Relaxed structures: I4/mmm In(110) on F-43m SiGe(110)

6 cells of In(110) on 3 of SiGe(110), with [1-11] along [1-1-2]; the film is strained by +2.0% and −3.9% in the plane and +2.5% along its normal. The learned potential PET-MAD placed the film on the substrate, for up to three pairs of terminations. DFT then relaxed up to 6 Å on each side of the interface, with the rest of the substrate held and the rest of the film rigid, and the same atoms of each slab alone.

The interface (Ge36H6In30Si36), relaxed in r2SCAN+rVV10:
108
Lattice="3.9106 5.5305 0 -7.8213 5.5305 0 0 0 48" pbc="T T F"
H 0.014 0.519 6.72
H -1.949 3.64 6.69
H 1.962 3.64 6.69
H -3.897 6.05 6.72
H 0.014 6.05 6.72
H -1.949 9.171 6.69
Si 0.007 1.399 7.928
Ge -1.948 2.748 7.943
Si -3.903 6.929 7.928
Si 0.007 6.929 7.928
Ge -5.858 8.278 7.943
Ge -1.948 8.278 7.943
Si -5.86 4.153 9.862
Si -1.95 4.153 9.862
Si 1.961 4.153 9.862
Ge -7.814 5.533 9.863
Ge -3.903 5.533 9.863
Ge 0.007 5.533 9.863
Si 0.003 1.384 11.815
Ge -1.952 2.767 11.817
Si -3.908 6.914 11.815
Si 0.003 6.914 11.815
Ge -5.862 8.297 11.817
Ge -1.952 8.297 11.817
Ge 0 0 13.771
Si -5.866 4.148 13.771
Si -1.955 4.148 13.771
Si 1.955 4.148 13.771
Ge -3.911 5.53 13.771
Ge 0 5.531 13.771
Si 0 1.383 15.726
Ge -1.955 2.765 15.726
Ge 1.955 2.765 15.726
Si -3.911 6.913 15.726
Si 0 6.913 15.726
Ge -1.955 8.296 15.726
Ge 0 0 17.682
Si -5.866 4.148 17.682
Si -1.955 4.148 17.682
Si 1.955 4.148 17.682
Ge -3.911 5.53 17.682
Ge 0 5.531 17.682
Si 0 1.383 19.637
Ge -1.955 2.765 19.637
Ge 1.955 2.765 19.637
Si -3.911 6.913 19.637
Si 0 6.913 19.637
Ge -1.955 8.296 19.637
Ge 0 0 21.592
Si -5.866 4.148 21.592
Si -1.955 4.148 21.592
Si 1.955 4.148 21.592
Ge -3.911 5.53 21.592
Ge 0 5.531 21.592
Si 0 1.383 23.548
Ge -1.955 2.765 23.548
Ge 1.955 2.765 23.548
Si -3.911 6.913 23.548
Si 0 6.913 23.548
Ge -1.955 8.296 23.548
Si -1.954 4.152 25.509
Si 1.969 4.154 25.509
Ge -7.812 5.536 25.497
Ge -3.917 5.521 25.504
Ge 0.009 5.526 25.506
Si -1.96 9.673 25.494
Si 0.022 1.429 27.425
Ge -1.967 8.25 27.416
Ge -1.949 2.767 27.466
Si -3.92 6.891 27.468
Si 0.008 6.925 27.452
Ge -5.84 8.307 27.475
Ge -7.781 5.565 29.329
Si -1.971 9.635 29.332
Si -1.931 4.149 29.422
Si 1.98 4.219 29.395
Ge -3.918 5.468 29.395
Ge 0.003 5.559 29.404
In -2.307 8.475 31.675
In 0.4 1.033 31.812
In -1.788 3.157 31.857
In 2.378 3.576 31.919
In -4.336 6.136 31.939
In 0.033 6.452 31.941
In -4.135 3.572 34.002
In 0.109 4.032 34.12
In -2.214 6.188 34.133
In 2.194 6.609 34.249
In -3.2 10.132 34.248
In -5.353 7.532 34.516
In -0.835 2.369 37.04
In -3.442 4.212 37.04
In 1.12 5.134 37.04
In -6.049 6.056 37.04
In -1.487 6.977 37.04
In -4.094 8.821 37.04
In 1.444 2.824 39.402
In -1.163 4.667 39.402
In 3.4 5.589 39.402
In -3.77 6.511 39.402
In 0.793 7.433 39.402
In -1.814 9.276 39.402
In -0.837 2.366 41.782
In -3.444 4.21 41.782
In 1.119 5.131 41.782
In -6.051 6.053 41.782
In -1.488 6.975 41.782
In -4.096 8.818 41.782

The strained slab of I4/mmm In(110) alone (In30), relaxed in r2SCAN+rVV10:
30
Lattice="3.9106 5.5305 0 -7.8213 5.5305 0 0 0 23.04" pbc="T T F"
In 0.364 1.739 6.513
In -2.243 3.582 6.513
In 2.319 4.504 6.513
In -4.85 5.426 6.513
In -0.288 6.347 6.513
In -2.895 8.191 6.513
In 0.039 4.043 8.956
In -2.569 5.886 8.956
In 1.994 6.808 8.956
In -5.176 7.73 8.956
In -0.613 8.651 8.956
In -3.22 10.495 8.956
In 0.368 1.739 11.52
In -2.239 3.582 11.52
In 2.324 4.504 11.52
In -4.846 5.426 11.52
In -0.284 6.347 11.52
In -2.891 8.191 11.52
In 0.041 4.037 13.882
In -2.567 5.881 13.882
In 1.996 6.803 13.882
In -5.174 7.724 13.882
In -0.611 8.646 13.882
In -3.218 10.489 13.882
In 0.366 1.736 16.261
In -2.241 3.58 16.261
In 2.322 4.501 16.261
In -4.848 5.423 16.261
In -0.285 6.345 16.261
In -2.892 8.188 16.261
